Relaxed structures from a DFT study of these cases:
- an O vacancy with added F near the interface of amorphous Al2O3 on bixbyite In2O3(001)
- an O vacancy near the interface of amorphous Al2O3 on bixbyite In2O3(001)

They can include metastable forms and reference structures, such as a clean host or a free molecule. Learned potentials proposed many of the starting structures, and made any amorphous part.

A periodic cell (Al44FIn48O137, charge +1), relaxed in r2SCAN:
230
Lattice="10.1571 0 0 0 10.1571 0 0 0 26.5713" pbc="T T T"
O 6.49 4.035 0.153
O 1.899 4.454 0.214
O 3.847 9.463 0.328
In 2.648 7.768 0.958
In 7.86 2.697 1.14
In 0.072 4.954 1.082
In 7.591 7.765 1.147
In 0.206 9.847 1.09
In 5.257 0.564 1.248
In 2.699 2.797 1.257
In 5.33 5.441 1.257
O 9.298 1.259 2.098
O 1.192 6.435 2.125
O 6.299 9.104 2.117
O 4.186 4.035 2.229
O 3.994 6.796 2.326
O 9.063 8.667 2.442
O 1.708 9.169 2.416
O 3.638 1.334 2.544
O 8.736 4.147 2.469
O 6.783 6.346 2.521
O 6.479 1.735 2.613
O 1.351 3.647 2.672
In 7.81 0.131 3.331
In 2.65 5.25 3.33
In 9.969 2.681 3.697
In 0.471 7.76 3.653
In 5.51 7.761 3.674
In 4.905 2.679 3.772
In 2.653 0.154 4.006
In 7.781 5.231 4.061
O 1.342 1.708 4.832
O 6.438 3.679 4.819
O 9.096 6.817 4.792
O 3.993 8.724 4.754
O 6.78 9.189 4.844
O 8.734 1.273 4.867
O 3.649 4.14 4.906
O 1.718 6.362 4.876
O 6.311 6.44 5.234
O 1.238 9.111 5.207
O 4.09 1.334 5.274
O 9.198 4.038 5.254
In 0.147 0.497 6.23
In 2.679 2.706 6.234
In 7.77 2.699 6.236
In 5.215 4.901 6.245
In 0.149 5.588 6.228
In 2.664 7.78 6.223
In 7.748 7.78 6.214
In 5.221 9.967 6.214
O 6.332 1.363 7.176
O 1.261 4.049 7.204
O 4.093 6.442 7.195
O 9.178 9.118 7.175
O 8.726 6.361 7.548
O 3.636 9.207 7.542
O 1.713 1.278 7.581
O 9.112 1.73 7.639
O 6.795 4.129 7.555
O 1.332 6.818 7.647
O 6.405 8.751 7.62
O 4.021 3.664 7.671
In 7.751 0.165 8.404
In 2.679 5.244 8.436
In 0.498 2.7 8.766
In 5.568 2.704 8.776
In 4.862 7.793 8.754
In 9.947 7.786 8.765
In 2.675 0.164 9.109
In 7.768 5.249 9.092
O 6.418 6.829 9.838
O 6.792 1.282 9.934
O 4.014 1.732 9.923
O 9.117 3.668 9.864
O 1.329 8.756 9.892
O 8.722 9.214 9.939
O 1.715 4.125 9.982
O 3.635 6.381 9.963
O 6.369 4.066 10.302
O 9.195 6.436 10.33
O 4.088 9.15 10.316
O 1.249 1.361 10.359
In 5.197 0.531 11.319
In 2.682 2.681 11.342
In 7.79 2.712 11.27
In 0.145 4.883 11.298
In 5.253 5.608 11.278
In 2.684 7.817 11.3
In 7.732 7.792 11.283
In 0.119 9.991 11.31
O 4.141 4.037 12.169
O 6.284 9.131 12.23
O 1.24 6.428 12.34
O 9.178 1.368 12.374
O 6.426 1.819 12.617
O 8.764 4.119 12.639
O 6.808 6.363 12.613
O 4.031 6.872 12.685
O 9.101 8.76 12.659
O 1.683 9.184 12.67
O 3.631 1.308 12.837
O 1.367 3.651 12.754
In 7.668 0.132 13.424
In 2.736 5.271 13.383
In 4.934 2.754 13.835
In 0.419 7.733 13.81
In 9.994 2.729 13.903
In 5.523 7.737 13.924
In 7.892 5.311 14.149
In 2.578 0.069 14.264
O 3.85 4.278 14.822
O 8.954 6.965 14.903
O 6.986 8.952 14.88
O 4.167 9.038 14.989
O 1.08 1.423 15.066
O 6.736 3.575 15.063
O 8.695 1.115 15.197
O 5.829 1.247 15.157
O 6.144 6.157 15.279
O 2.119 6.297 15.252
O 9.363 4.153 15.352
O 1.134 8.904 15.469
Al 7.271 2.007 15.767
Al 8.007 8.063 15.936
Al 4.801 0.153 16.039
Al 10.138 0.169 16.064
O 3.369 1.178 16.24
Al 6.049 4.723 16.247
Al 3.091 4.976 16.284
O 1.636 3.906 16.465
Al 1.936 2.1 16.689
Al 0.064 4.77 16.742
Al 1.715 7.347 16.673
O 9.146 9.048 16.917
O 4.658 4.095 17.136
O 0.179 6.496 17.264
O 7.49 4.831 17.4
O 7.087 7.598 17.363
O 0.638 1.078 17.492
O 7.298 2.071 17.532
O 5.637 9.928 17.513
O 3.026 6.232 17.601
O 1.432 8.543 18.078
Al 9.825 8.072 18.343
O 9.782 3.868 18.35
Al 7.5 6.271 18.396
O 2.47 2.733 18.457
Al 4.174 3.19 18.55
Al 8.009 3.428 18.458
Al 5.889 8.38 18.48
Al 6.515 0.83 18.685
O 4.204 8.159 18.957
Al 0.819 0.523 19.146
O 5.99 6.472 19.243
Al 1.127 3.547 19.315
Al 3.797 6.366 19.299
O 4.998 1.794 19.36
O 8.799 6.92 19.446
Al 2.607 8.656 19.384
O 6.829 9.4 19.572
O 9.726 9.495 19.62
O 4.216 4.55 19.674
O 2.467 0.212 19.773
O 6.934 3.913 19.756
O 7.68 1.451 19.98
F 0.472 2.035 20.054
O 2.253 7.157 20.217
O 1.763 4.638 20.475
Al 5.937 5.289 20.622
Al 8.227 9.899 20.632
Al 3.952 0.979 20.747
Al 6.528 2.538 20.911
O 4.43 6.325 21.204
Al 8.556 6.804 21.257
Al 3.64 4.178 21.392
O 3.105 2.413 21.524
Al 1.682 6.111 21.584
O 5.541 1.214 21.725
O 7.297 5.692 21.724
O 5.422 3.936 21.789
O 7.889 8.398 21.793
O 3.752 9.475 21.76
O 10.057 6.146 21.988
O 9.16 0.529 22.052
O 7.65 2.903 22.249
Al 4.016 7.711 22.209
Al 9.075 2.158 22.726
O 0.15 3.386 22.671
Al 1.876 2.85 22.834
O 2.591 4.642 22.784
O 2.399 7.322 22.818
O 1.49 0.938 22.9
Al 6.822 4.278 23.102
Al 2.953 10.144 23.178
Al 6.933 8.334 23.338
Al 0.085 10.1 23.325
Al 9.929 5.038 23.411
Al 5.686 1.228 23.474
O 5.21 7.797 23.533
O 0.113 8.502 23.935
O 6.895 10.08 23.95
O 4.088 0.915 24.126
O 8.393 4.697 24.149
O 6.09 2.765 24.199
O 6.09 5.458 24.169
O 7.939 7.423 24.446
O 9.413 1.262 24.489
Al 1.764 7.663 24.523
O 1.786 3.068 24.617
O 0.878 5.849 24.555
O 2.463 9.339 24.616
Al 4.828 6.415 24.93
Al 2.373 4.837 25.117
Al 7.899 0.415 25.339
Al 7.469 5.839 25.263
O 4.148 4.621 25.437
O 3.131 6.816 25.436
Al 9.445 7.803 25.417
Al 0.518 2.304 25.577
Al 3.193 0.458 25.736
Al 5.257 3.259 25.655
O 8.675 9.263 26.245
O 6.037 6.768 26.305
O 0.877 8.068 26.312
O 4.182 1.99 26.447
O 1.526 1.119 26.487
O 6.918 1.214 26.491
O 9.554 3.215 26.511
O 8.786 6.377 26.534

A periodic cell (Al44FIn48O137, charge +1), relaxed in r2SCAN:
230
Lattice="10.1571 0 0 0 10.1571 0 0 0 26.5713" pbc="T T T"
O 9.473 3.243 0.021
O 6.397 4.013 0.157
O 1.85 4.425 0.18
O 3.815 9.515 0.327
In 2.652 7.813 0.971
In 0.161 9.842 1.048
In 7.793 2.683 1.145
In 0.037 4.939 1.127
In 7.572 7.767 1.127
In 5.244 0.573 1.249
In 2.659 2.783 1.227
In 5.34 5.453 1.304
O 9.283 1.241 2.086
O 1.187 6.444 2.113
O 6.274 9.101 2.129
O 4.141 4.049 2.216
O 3.982 6.815 2.34
O 1.678 9.202 2.4
O 3.616 1.351 2.536
O 8.684 4.124 2.506
O 6.785 6.359 2.539
O 9.045 8.659 2.453
O 6.455 1.734 2.633
O 1.319 3.655 2.658
In 7.798 0.118 3.326
In 2.629 5.256 3.324
In 0.453 7.77 3.644
In 9.943 2.676 3.69
In 5.502 7.773 3.684
In 4.877 2.692 3.765
In 2.635 0.164 3.998
In 7.767 5.233 4.083
O 1.325 1.718 4.831
O 6.413 3.681 4.829
O 9.088 6.819 4.804
O 3.978 8.736 4.758
O 8.717 1.271 4.865
O 3.629 4.148 4.905
O 1.703 6.37 4.872
O 6.771 9.195 4.859
O 6.299 6.445 5.247
O 1.226 9.116 5.202
O 4.075 1.34 5.273
O 9.187 4.036 5.27
In 0.135 0.5 6.226
In 2.667 2.709 6.233
In 7.756 2.697 6.236
In 5.202 4.902 6.249
In 0.142 5.59 6.229
In 2.653 7.785 6.219
In 7.741 7.785 6.22
In 5.209 9.975 6.216
O 6.322 1.364 7.188
O 1.254 4.053 7.208
O 4.082 6.445 7.198
O 9.173 9.121 7.184
O 3.629 9.207 7.547
O 1.706 1.278 7.584
O 9.102 1.73 7.643
O 6.787 4.13 7.562
O 8.721 6.365 7.558
O 1.327 6.822 7.649
O 6.399 8.755 7.629
O 4.013 3.664 7.675
In 7.746 0.166 8.41
In 2.674 5.247 8.436
In 0.494 2.698 8.765
In 5.565 2.707 8.782
In 4.858 7.792 8.754
In 9.944 7.789 8.768
In 2.674 0.165 9.111
In 7.767 5.247 9.095
O 6.415 6.83 9.847
O 4.017 1.728 9.93
O 9.115 3.662 9.87
O 1.328 8.755 9.9
O 8.72 9.217 9.949
O 6.79 1.28 9.95
O 1.719 4.122 9.981
O 3.635 6.379 9.97
O 6.374 4.063 10.312
O 9.191 6.436 10.337
O 4.094 9.15 10.324
O 1.252 1.361 10.364
In 5.205 0.529 11.33
In 2.69 2.677 11.341
In 7.79 2.706 11.281
In 0.146 4.878 11.289
In 5.256 5.607 11.282
In 2.692 7.817 11.303
In 7.73 7.794 11.285
In 0.122 9.992 11.315
O 4.154 4.03 12.172
O 1.242 6.424 12.334
O 6.286 9.129 12.261
O 9.178 1.361 12.386
O 6.436 1.814 12.649
O 8.772 4.115 12.644
O 6.812 6.364 12.626
O 1.366 3.647 12.738
O 4.042 6.871 12.697
O 9.099 8.759 12.666
O 1.692 9.179 12.678
O 3.651 1.295 12.842
In 2.739 5.26 13.361
In 7.672 0.121 13.454
In 0.416 7.728 13.797
In 4.938 2.741 13.862
In 10.01 2.726 13.899
In 5.541 7.734 13.941
In 7.909 5.315 14.144
In 2.622 0.047 14.269
O 3.757 4.194 14.811
O 8.966 6.962 14.919
O 6.999 8.947 14.936
O 1.115 1.413 15.038
O 4.194 9.014 15.037
O 6.738 3.597 15.08
O 8.717 1.119 15.206
O 5.855 1.235 15.207
O 2.152 6.303 15.229
O 6.191 6.182 15.317
O 9.361 4.139 15.363
O 1.149 8.889 15.459
Al 7.298 2.034 15.763
Al 10.154 0.159 16.043
Al 8.011 8.033 15.99
Al 4.848 0.116 16.099
O 3.402 1.149 16.248
Al 6.138 4.762 16.302
Al 3.071 4.971 16.263
O 1.613 3.902 16.497
Al 1.974 2.098 16.648
Al 1.719 7.365 16.627
Al 0.033 4.764 16.769
O 9.186 9.035 16.934
O 4.686 4.161 17.097
O 0.189 6.512 17.255
O 0.672 1.086 17.449
O 7.3 2.1 17.523
O 7.553 4.845 17.462
O 7.146 7.584 17.471
O 2.894 6.192 17.609
O 5.638 9.905 17.633
O 1.499 8.601 18.056
Al 9.902 8.014 18.348
O 2.566 2.731 18.429
O 9.809 3.871 18.398
Al 4.256 3.242 18.515
Al 7.596 6.255 18.523
Al 8.028 3.383 18.578
Al 6.592 0.884 18.673
Al 5.954 8.339 18.653
Al 0.923 0.409 19.027
O 4.235 7.973 18.998
Al 1.217 3.567 19.247
O 5.135 1.895 19.384
Al 3.371 6.197 19.367
Al 2.707 8.667 19.365
O 8.959 6.872 19.524
O 4.312 4.6 19.628
O 6.299 6.713 19.575
O 9.816 9.436 19.603
O 2.586 0.232 19.693
O 6.953 9.571 19.65
O 6.899 4.07 19.764
O 7.964 1.855 19.896
F 0.543 1.96 19.96
O 1.93 4.861 20.182
O 2.112 7.298 20.265
Al 3.962 1.015 20.741
Al 5.912 5.388 20.693
Al 8.393 9.576 20.698
Al 6.382 2.678 20.893
O 4.266 6.268 21.235
Al 8.6 6.637 21.332
Al 9.006 2.208 21.438
O 3.053 2.463 21.421
Al 3.635 4.242 21.369
Al 1.654 6.153 21.622
O 5.541 1.232 21.685
O 5.364 3.961 21.808
O 7.946 8.252 21.827
O 3.733 9.494 21.769
O 9.15 0.502 21.928
O 7.287 5.625 21.855
O 0.072 3.314 22.059
O 10.086 6.015 22.053
O 7.608 2.861 22.177
Al 3.978 7.72 22.227
Al 1.694 2.852 22.648
O 2.396 4.654 22.612
O 1.456 1.013 22.938
O 2.381 7.343 22.85
Al 2.918 0.044 23.169
Al 6.94 4.2 23.159
Al 10.116 0.124 23.392
Al 5.734 1.204 23.447
Al 6.95 8.246 23.365
Al 10.082 4.796 23.472
O 5.227 7.69 23.499
O 0.093 8.629 23.935
O 6.881 9.998 23.944
O 4.084 0.986 24.071
O 6.143 2.72 24.203
O 8.486 4.607 24.171
O 1.143 3.417 24.349
O 6.142 5.338 24.257
O 7.965 7.33 24.441
Al 1.74 7.758 24.52
O 0.802 6.022 24.599
O 2.518 9.372 24.611
O 9.398 1.103 24.729
Al 4.834 6.343 24.908
O 4.012 4.572 25.186
Al 2.272 5.033 25.177
Al 7.541 5.756 25.282
Al 7.879 0.336 25.37
Al 9.476 7.737 25.377
Al 0.328 2.34 25.537
O 3.117 6.818 25.453
Al 5.204 3.301 25.565
Al 3.202 0.519 25.715
O 5.997 6.741 26.311
O 0.882 8.144 26.317
O 8.597 9.131 26.273
O 1.558 1.282 26.378
O 4.18 2.028 26.415
O 6.906 1.136 26.531
O 8.791 6.33 26.565

A periodic cell (Al44FIn48O137, charge +1), relaxed in r2SCAN:
230
Lattice="10.1571 0 0 0 10.1571 0 0 0 26.5713" pbc="T T T"
O 8.812 6.326 0.036
O 6.466 4.066 0.126
O 1.82 4.35 0.101
O 3.81 9.615 0.286
In 2.697 7.921 0.99
In 0.144 9.856 1.036
In 7.829 2.684 1.109
In 0.049 4.913 1.128
In 7.571 7.784 1.141
In 5.265 0.63 1.206
In 2.681 2.764 1.171
In 5.363 5.468 1.311
O 9.301 1.252 2.07
O 1.217 6.451 2.071
O 6.261 9.125 2.114
O 4.138 4.072 2.178
O 4.001 6.848 2.326
O 1.677 9.241 2.389
O 3.626 1.369 2.511
O 8.695 4.12 2.486
O 6.799 6.37 2.539
O 9.05 8.676 2.454
O 6.47 1.765 2.614
O 1.332 3.656 2.612
In 7.791 0.138 3.317
In 2.637 5.264 3.303
In 0.462 7.769 3.627
In 4.881 2.706 3.745
In 9.961 2.681 3.678
In 5.509 7.792 3.684
In 2.647 0.183 3.993
In 7.776 5.232 4.077
O 3.977 8.745 4.748
O 8.728 1.278 4.846
O 1.334 1.727 4.816
O 6.419 3.689 4.815
O 1.706 6.375 4.849
O 9.096 6.818 4.787
O 6.776 9.202 4.848
O 3.635 4.153 4.88
O 6.303 6.45 5.235
O 1.23 9.121 5.181
O 4.083 1.349 5.253
O 9.196 4.036 5.252
In 0.139 0.499 6.215
In 2.672 2.712 6.225
In 7.76 2.697 6.226
In 5.207 4.906 6.239
In 0.146 5.59 6.221
In 2.654 7.788 6.211
In 7.747 7.785 6.211
In 5.209 9.977 6.211
O 6.328 1.363 7.162
O 1.256 4.049 7.197
O 4.082 6.444 7.19
O 9.178 9.118 7.17
O 8.719 6.36 7.545
O 3.633 9.205 7.535
O 1.71 1.274 7.567
O 9.105 1.725 7.626
O 6.788 4.129 7.551
O 1.328 6.816 7.633
O 6.4 8.749 7.617
O 4.016 3.665 7.654
In 7.751 0.156 8.401
In 2.674 5.24 8.432
In 0.493 2.689 8.76
In 5.56 2.701 8.766
In 4.865 7.783 8.751
In 9.941 7.779 8.763
In 2.668 0.153 9.104
In 7.764 5.243 9.093
O 9.112 3.663 9.85
O 6.776 1.27 9.911
O 4.01 1.724 9.91
O 6.417 6.823 9.853
O 1.331 8.738 9.876
O 8.713 9.194 9.943
O 1.714 4.111 9.973
O 3.649 6.354 9.97
O 6.354 4.061 10.302
O 9.197 6.425 10.329
O 4.092 9.131 10.307
O 1.25 1.344 10.352
In 5.209 0.506 11.301
In 2.681 2.667 11.331
In 7.781 2.7 11.254
In 0.146 4.868 11.297
In 5.268 5.606 11.311
In 2.69 7.777 11.289
In 7.733 7.772 11.297
In 0.124 9.963 11.316
O 4.136 4.031 12.202
O 9.129 1.329 12.281
O 1.255 6.386 12.339
O 6.273 9.103 12.269
O 6.425 1.79 12.592
O 8.764 4.118 12.632
O 6.827 6.347 12.648
O 1.687 9.099 12.636
O 4.044 6.869 12.725
O 9.097 8.728 12.68
O 3.649 1.278 12.794
O 1.4 3.646 12.758
In 7.649 0.093 13.446
In 2.766 5.253 13.422
In 4.933 2.728 13.791
In 9.99 2.671 13.807
In 0.39 7.658 13.798
In 5.556 7.736 13.987
In 7.893 5.303 14.21
In 2.627 10.139 14.187
O 0.988 1.133 14.64
O 4.024 4.355 14.913
O 6.665 3.6 14.977
O 8.986 6.92 15.025
O 7.054 8.897 14.976
O 4.193 9.077 15.041
O 5.801 1.246 15.127
O 8.656 1.169 15.087
O 9.319 4.023 15.324
O 2.002 6.1 15.269
O 6.144 6.207 15.349
O 1.148 8.723 15.481
Al 7.253 2.06 15.682
Al 10.152 0.182 15.792
Al 4.785 0.215 16.102
Al 5.834 4.688 16.149
Al 8.056 8.019 16.104
Al 3.014 4.847 16.32
O 3.374 1.227 16.39
O 1.636 3.675 16.463
Al 1.642 7.26 16.64
Al 0.055 4.528 16.708
O 9.159 9.232 16.897
Al 2.013 2.006 17.13
O 0.722 0.837 17.294
O 4.546 4.102 17.28
O 0.203 6.237 17.315
O 7.257 2.118 17.419
O 7.279 4.78 17.357
O 5.753 10.039 17.524
O 2.946 6.155 17.572
O 7.19 7.513 17.606
O 1.483 8.37 18.167
O 9.679 3.725 18.304
Al 0.102 9.608 18.311
Al 6.002 8.527 18.448
Al 7.871 3.427 18.465
O 4.3 8.121 18.507
Al 6.598 0.975 18.65
Al 7.205 6.019 18.593
O 2.325 2.89 18.735
Al 4.084 3.288 18.761
Al 0.025 6.759 19.007
Al 3.918 6.382 19.093
Al 2.861 8.769 19.257
O 5.147 1.982 19.433
F 9.805 0.666 19.529
Al 0.902 3.765 19.479
O 3 0.252 19.627
O 5.789 6.535 19.556
O 7.005 9.566 19.578
O 6.803 4.171 19.741
O 8.607 6.171 19.682
O 9.7 8.411 19.668
O 7.769 1.925 19.756
O 3.998 4.654 19.873
O 1.05 5.536 19.873
O 2.871 7.299 20.399
Al 8.411 9.225 20.637
Al 4.12 0.949 20.768
Al 6.492 2.635 20.889
O 0.377 2.849 20.932
Al 5.895 5.314 20.931
Al 9.04 1.881 21.044
Al 1.642 6.165 21.542
Al 8.548 6.417 21.468
O 3.231 2.364 21.601
O 5.727 1.133 21.672
Al 3.808 4.189 21.671
O 9.051 0.265 21.837
O 7.819 8.037 21.818
O 5.51 3.749 21.889
O 4.474 5.952 21.893
O 3.845 9.452 21.886
O 7.258 5.49 22.041
O 7.924 2.835 22.057
O 2.159 4.542 22.148
O 10.073 5.961 22.211
Al 3.92 7.631 22.186
Al 1.578 2.729 22.296
O 1.365 0.934 22.79
O 2.307 7.287 22.866
Al 2.913 0.11 23.108
Al 7.103 4.03 23.205
Al 10.054 0.044 23.309
Al 5.761 1.11 23.431
Al 6.921 8.178 23.403
O 5.21 7.686 23.574
Al 10.121 4.937 23.707
O 0.778 3.305 23.891
O 0.054 8.572 23.935
O 4.097 1.028 24.044
O 6.882 9.917 23.971
O 6.294 2.602 24.192
O 8.526 4.589 24.282
O 6.151 5.125 24.358
O 7.949 7.251 24.474
Al 1.726 7.857 24.52
O 2.487 9.45 24.564
O 9.378 1.029 24.668
O 0.89 6.051 24.741
Al 4.9 6.356 24.82
O 3.956 4.622 25.017
Al 7.877 0.312 25.355
Al 0.287 2.342 25.361
Al 5.292 3.426 25.424
Al 2.399 5.31 25.404
Al 7.516 5.681 25.386
Al 9.448 7.735 25.41
O 3.191 6.933 25.535
Al 3.225 0.61 25.644
O 1.599 1.392 26.23
O 6.016 6.717 26.292
O 0.889 8.2 26.315
O 8.582 9.114 26.28
O 4.255 2.135 26.355
O 6.957 1.122 26.545
O 9.51 3.221 26.528

A periodic cell (Al44FIn48O137, charge +1), relaxed in r2SCAN:
230
Lattice="10.1571 0 0 0 10.1571 0 0 0 26.5713" pbc="T T T"
O 6.478 4.194 0.1
O 1.816 4.434 0.092
O 8.818 6.433 0.07
O 3.811 9.713 0.295
In 2.706 8.008 1.014
In 7.822 2.787 1.117
In 0.047 5.006 1.127
In 0.149 9.95 1.063
In 5.272 0.709 1.214
In 2.676 2.852 1.177
In 7.578 7.87 1.157
In 5.353 5.558 1.312
O 9.294 1.337 2.084
O 1.224 6.526 2.081
O 6.26 9.204 2.128
O 4.145 4.147 2.183
O 3.999 6.921 2.35
O 1.679 9.314 2.408
O 3.622 1.443 2.517
O 8.699 4.197 2.496
O 6.798 6.442 2.55
O 9.053 8.755 2.482
O 6.473 1.842 2.62
O 1.332 3.73 2.619
In 7.785 0.205 3.327
In 2.642 5.327 3.309
In 0.456 7.824 3.635
In 9.967 2.739 3.679
In 4.874 2.763 3.748
In 5.517 7.846 3.693
In 2.656 0.233 3.999
In 7.767 5.28 4.08
O 1.332 1.765 4.819
O 6.418 3.728 4.821
O 9.097 6.855 4.793
O 3.978 8.787 4.758
O 8.735 1.318 4.855
O 3.626 4.192 4.887
O 1.699 6.413 4.855
O 6.782 9.244 4.86
O 6.299 6.486 5.245
O 1.238 9.157 5.191
O 4.091 1.385 5.26
O 9.188 4.071 5.253
In 0.139 0.523 6.214
In 2.671 2.732 6.227
In 7.762 2.721 6.223
In 5.209 4.928 6.242
In 0.145 5.611 6.215
In 2.651 7.812 6.211
In 7.747 7.808 6.213
In 5.207 10.001 6.218
O 6.339 1.374 7.162
O 1.242 4.054 7.191
O 4.072 6.456 7.18
O 9.187 9.129 7.178
O 6.787 4.133 7.549
O 8.715 6.364 7.546
O 3.635 9.211 7.541
O 1.713 1.275 7.577
O 9.106 1.737 7.63
O 1.326 6.825 7.633
O 6.4 8.761 7.622
O 4.021 3.673 7.653
In 7.765 0.154 8.394
In 2.66 5.232 8.411
In 4.866 7.775 8.739
In 0.502 2.669 8.768
In 5.559 2.684 8.757
In 9.931 7.765 8.764
In 2.658 0.129 9.112
In 7.769 5.223 9.087
O 6.409 6.799 9.833
O 6.789 1.241 9.907
O 4.021 1.675 9.879
O 9.111 3.614 9.886
O 3.637 6.329 9.939
O 1.32 8.713 9.888
O 1.725 4.072 9.952
O 8.709 9.174 9.955
O 6.38 4.021 10.285
O 9.184 6.389 10.326
O 4.088 9.092 10.316
O 1.23 1.299 10.385
In 5.238 5.543 11.245
In 5.243 0.454 11.289
In 2.712 2.611 11.312
In 7.776 2.641 11.267
In 0.142 4.824 11.275
In 2.673 7.731 11.267
In 7.72 7.746 11.293
In 0.101 9.901 11.346
O 4.161 3.955 12.15
O 1.241 6.336 12.295
O 6.296 9.062 12.3
O 9.106 1.239 12.39
O 6.427 1.751 12.58
O 6.788 6.277 12.584
O 3.704 1.182 12.749
O 1.364 3.593 12.684
O 8.781 4.038 12.691
O 4.027 6.807 12.674
O 9.09 8.636 12.709
O 1.653 9.016 12.662
In 2.765 5.171 13.323
In 7.641 0 13.599
In 10.034 2.569 13.77
In 0.366 7.538 13.82
In 4.967 2.576 13.863
In 5.545 7.621 13.937
In 7.735 5.174 14.118
In 2.71 10.01 14.113
O 1.311 1.328 14.618
O 3.773 4.06 14.792
O 6.637 3.493 15.017
O 8.932 6.659 14.975
O 7.061 8.68 14.999
O 4.289 9.006 14.973
O 6.222 1.074 15.102
O 2.027 6.111 15.144
O 8.898 0.783 15.337
O 6.007 6.011 15.266
O 9.147 3.48 15.54
O 1.114 8.67 15.517
Al 7.646 2.088 15.735
Al 5.04 0.105 15.991
O 3.632 1.249 16.003
Al 2.033 1.944 16.079
Al 7.995 7.745 16.117
Al 2.998 4.793 16.202
Al 5.93 4.584 16.259
Al 10.129 9.923 16.258
O 1.597 3.653 16.4
Al 1.605 7.118 16.632
Al 10.109 4.408 16.751
O 1.059 0.888 17.201
O 4.513 4.007 17.192
O 0.162 6.141 17.207
O 9.19 8.672 17.161
O 7.362 4.697 17.352
O 7.295 2.034 17.463
O 2.867 6.032 17.463
O 6.993 7.334 17.516
O 5.638 9.89 17.602
O 1.441 8.138 18.23
O 9.704 3.654 18.379
Al 7.902 3.358 18.517
Al 6.552 0.89 18.645
Al 7.284 5.947 18.634
Al 9.873 7.498 18.567
Al 5.926 8.301 18.62
Al 4.043 3.299 18.726
O 4.172 7.907 18.724
Al 1.558 1.21 18.841
O 2.247 2.85 18.886
Al 3.174 6.217 19.203
Al 2.734 8.707 19.3
O 5.075 1.95 19.384
O 8.835 6.19 19.424
Al 0.877 3.947 19.548
O 2.846 0.281 19.579
O 6.972 9.577 19.606
F 0.087 0.994 19.674
O 6.838 4.247 19.708
O 7.805 1.944 19.817
O 4.032 4.7 19.797
O 6.218 6.817 19.751
O 1.53 5.516 19.876
O 9.59 8.299 20.204
O 2.678 7.481 20.6
Al 4.16 1.048 20.802
Al 8.311 9.35 20.777
Al 6.554 2.775 20.927
O 0.39 3.082 21.044
Al 6.034 5.571 20.978
Al 9.085 2.045 21.125
Al 8.718 6.734 21.216
O 3.25 2.466 21.558
Al 3.878 4.344 21.618
Al 1.658 6.288 21.628
O 5.746 1.295 21.695
O 4.514 6.133 21.776
O 3.818 9.627 21.825
O 9.058 0.429 21.868
O 5.581 3.951 21.87
O 7.498 5.636 21.937
O 7.703 8.189 21.928
O 7.946 2.975 22.098
O 10.123 6.061 22.16
Al 3.915 7.763 22.199
O 2.291 4.67 22.293
Al 1.633 2.912 22.367
O 1.382 1.086 22.805
O 2.38 7.364 22.996
Al 2.921 0.25 23.12
Al 7.153 4.252 23.18
Al 10.073 0.165 23.325
Al 5.79 1.27 23.463
Al 6.885 8.298 23.474
O 5.156 7.839 23.612
Al 10.098 5.094 23.692
O 0.775 3.455 23.926
O 4.112 1.159 24.046
O 0.074 8.697 23.962
O 6.867 10.06 24.019
O 6.286 2.787 24.183
O 8.531 4.731 24.321
O 6.174 5.362 24.279
O 7.935 7.414 24.559
Al 1.742 7.982 24.574
O 2.504 9.579 24.569
O 9.392 1.148 24.686
O 0.868 6.178 24.77
Al 4.89 6.495 24.857
O 4 4.76 25.089
Al 7.897 0.426 25.381
Al 0.296 2.469 25.377
Al 2.394 5.413 25.401
Al 7.506 5.817 25.4
Al 9.462 7.853 25.434
Al 5.284 3.512 25.455
O 3.179 7.039 25.602
Al 3.236 0.719 25.658
O 1.612 1.506 26.237
O 6.006 6.835 26.325
O 0.902 8.321 26.341
O 8.604 9.242 26.325
O 4.263 2.23 26.37
O 6.947 1.245 26.545
O 9.506 3.315 26.553
